Relaxed structures: R-3m B6P(01-12) on R-3m B6As(01-12)

1 cell of B6P(01-12) on 1 of B6As(01-12), with [01-1-1] along [01-1-1]; the film is strained by +2.6% and +1.5% in the plane and −0.6% along its normal. The learned potential PET-MAD placed the film on the substrate, for up to three pairs of terminations. DFT then relaxed up to 6 Å on each side of the interface, with the rest of the substrate held and the rest of the film rigid, and the same atoms of each slab alone.

The interface (10 As, 120 B and 10 P atoms), relaxed in r2SCAN+rVV10:
140
Lattice="5.3108 0 0 0 6.13 0 0 0 51.2" pbc="T T F"
B 3.676 3.069 6.769
B 5.069 2.263 6.874
B 5.069 3.874 6.877
As 2.545 6.129 6.934
B 3.617 1.594 7.627
B 3.618 4.538 7.63
B 0.916 3.068 7.951
B 2.628 3.066 8.133
B 5.209 1.631 8.443
B 5.207 4.504 8.446
As 0.968 0.002 8.783
B 3.733 2.108 9.353
B 5.227 3.066 9.441
B 3.731 4.021 9.356
B 1.864 0 10.56
B 3.347 0.954 10.628
B 3.347 5.176 10.628
As 0.895 3.064 11.182
B 1.884 1.383 11.593
B 1.884 4.747 11.593
B 4.444 0 11.846
B 0.883 0 12.088
B 3.443 1.383 12.341
B 3.443 4.747 12.341
As 4.429 3.065 12.763
B 1.979 0.949 13.314
B 1.979 5.18 13.314
B 3.48 0 13.379
B 0.074 3.065 14.513
B 1.575 2.115 14.578
B 1.575 4.014 14.578
As 4.436 0 15.129
B 0.111 1.682 15.551
B 0.111 4.448 15.551
B 2.671 3.065 15.804
B 4.42 3.065 16.046
B 1.67 1.682 16.299
B 1.67 4.448 16.299
As 2.656 0 16.721
B 0.206 2.115 17.272
B 1.707 3.065 17.337
B 0.206 4.014 17.272
B 3.612 0 18.471
B 5.113 0.949 18.536
B 5.113 5.18 18.536
As 2.663 3.065 19.087
B 3.649 1.383 19.509
B 3.649 4.747 19.509
B 0.898 0 19.762
B 2.647 0 20.004
B 5.208 1.383 20.257
B 5.208 4.747 20.257
As 0.884 3.065 20.675
B 3.746 0.95 21.231
B 3.746 5.18 21.231
B 5.247 0 21.292
B 1.839 3.064 22.423
B 3.341 2.118 22.494
B 3.341 4.011 22.494
As 0.892 6.129 23.039
B 1.876 1.684 23.459
B 1.876 4.444 23.46
B 4.436 3.064 23.73
B 0.874 3.064 23.955
B 3.43 1.687 24.217
B 3.43 4.441 24.217
As 4.407 6.129 24.607
B 1.962 2.115 25.176
B 1.962 4.012 25.176
B 3.474 3.064 25.284
B 1.525 0.954 26.42
B 1.525 5.173 26.42
B 0.03 6.129 26.352
P 4.354 3.063 27.005
B 0.043 1.419 27.371
B 0.043 4.708 27.371
B 2.619 6.128 27.649
B 4.373 6.128 27.862
B 1.635 1.417 28.13
B 1.635 4.71 28.129
P 2.625 3.063 28.468
B 0.149 0.956 29.076
B 0.15 5.17 29.075
B 1.656 6.128 29.18
B 3.483 3.063 30.184
B 4.99 2.111 30.3
B 4.991 4.016 30.299
P 2.516 6.128 30.896
B 3.5 1.656 31.238
B 3.501 4.471 31.237
B 0.765 3.063 31.522
B 2.518 3.063 31.72
B 5.091 1.658 32.006
B 5.095 4.47 32.004
P 0.768 6.128 32.339
B 3.607 2.11 32.942
B 3.604 4.018 32.943
B 5.116 3.065 33.057
B 1.624 6.129 34.052
B 3.137 0.951 34.165
B 3.132 5.175 34.167
P 0.661 3.063 34.77
B 1.648 1.406 35.104
B 1.647 4.721 35.105
B 4.222 6.128 35.389
B 0.664 6.129 35.587
B 3.241 1.405 35.871
B 3.238 4.723 35.873
P 4.225 3.063 36.206
B 1.75 0.953 36.81
B 1.753 5.175 36.81
B 3.262 0 36.925
B 5.081 3.064 37.919
B 1.279 2.11 38.035
B 1.283 4.016 38.032
P 4.118 6.128 38.637
B 5.104 1.656 38.972
B 5.105 4.471 38.971
B 2.369 3.063 39.257
B 4.121 3.063 39.455
B 1.384 1.658 39.74
B 1.387 4.47 39.739
P 2.372 6.127 40.068
B 5.212 2.104 40.673
B 5.211 4.025 40.672
B 1.392 3.065 40.78
B 3.249 6.129 41.778
B 4.756 0.953 41.903
B 4.752 5.173 41.905
P 2.215 3.065 42.501
B 3.255 1.471 42.794
B 3.252 4.661 42.798
B 0.549 0 43.117
B 2.26 0.003 43.279
B 4.89 1.493 43.607
B 4.89 4.638 43.61
P 0.633 3.065 44.106
B 3.424 0.811 44.356
B 3.423 5.323 44.36
B 4.815 0.002 44.479

The strained slab of R-3m B6P(01-12) alone (60 B and 10 P atoms), relaxed in r2SCAN+rVV10:
70
Lattice="5.3108 0 0 0 6.13 0 0 0 32" pbc="T T F"
B 0.114 6.124 6.971
B 1.486 0.79 7.109
B 1.486 5.329 7.108
P 4.259 3.059 7.345
B 0.026 1.482 7.847
B 0.026 4.636 7.846
B 2.647 6.125 8.215
B 4.367 6.124 8.351
B 1.655 1.461 8.676
B 1.655 4.658 8.675
P 2.701 3.059 8.963
B 0.159 0.951 9.568
B 0.16 5.167 9.568
B 1.653 6.124 9.707
B 3.5 3.059 10.697
B 5.003 2.107 10.808
B 5.003 4.011 10.808
P 2.524 6.124 11.412
B 3.516 1.652 11.749
B 3.517 4.467 11.748
B 0.781 3.059 12.033
B 2.533 3.059 12.231
B 5.107 1.654 12.517
B 5.11 4.466 12.515
P 0.783 6.124 12.85
B 3.622 2.106 13.454
B 3.62 4.014 13.454
B 5.131 3.061 13.568
B 1.639 6.125 14.563
B 3.152 0.947 14.676
B 3.148 5.171 14.678
P 0.676 3.059 15.281
B 1.663 1.402 15.615
B 1.662 4.717 15.616
B 4.238 6.124 15.901
B 0.68 6.125 16.099
B 3.257 1.401 16.383
B 3.253 4.719 16.384
P 4.241 3.059 16.717
B 1.766 0.949 17.322
B 1.768 5.171 17.321
B 3.278 6.126 17.436
B 5.097 3.06 18.431
B 1.294 2.106 18.546
B 1.299 4.012 18.544
P 4.134 6.124 19.149
B 5.12 1.652 19.484
B 5.12 4.467 19.483
B 2.384 3.059 19.768
B 4.137 3.059 19.966
B 1.403 4.466 20.25
B 1.4 1.654 20.252
P 2.387 6.123 20.579
B 5.227 2.1 21.184
B 5.227 4.021 21.183
B 1.407 3.061 21.291
B 3.265 6.125 22.289
B 4.771 0.949 22.414
B 4.768 5.169 22.416
P 2.231 3.061 23.012
B 3.27 1.467 23.305
B 3.267 4.657 23.309
B 0.565 6.126 23.628
B 2.276 6.129 23.79
B 4.905 1.489 24.119
B 4.905 4.634 24.122
P 0.649 3.061 24.617
B 3.44 0.807 24.867
B 3.439 5.319 24.872
B 4.831 6.128 24.99
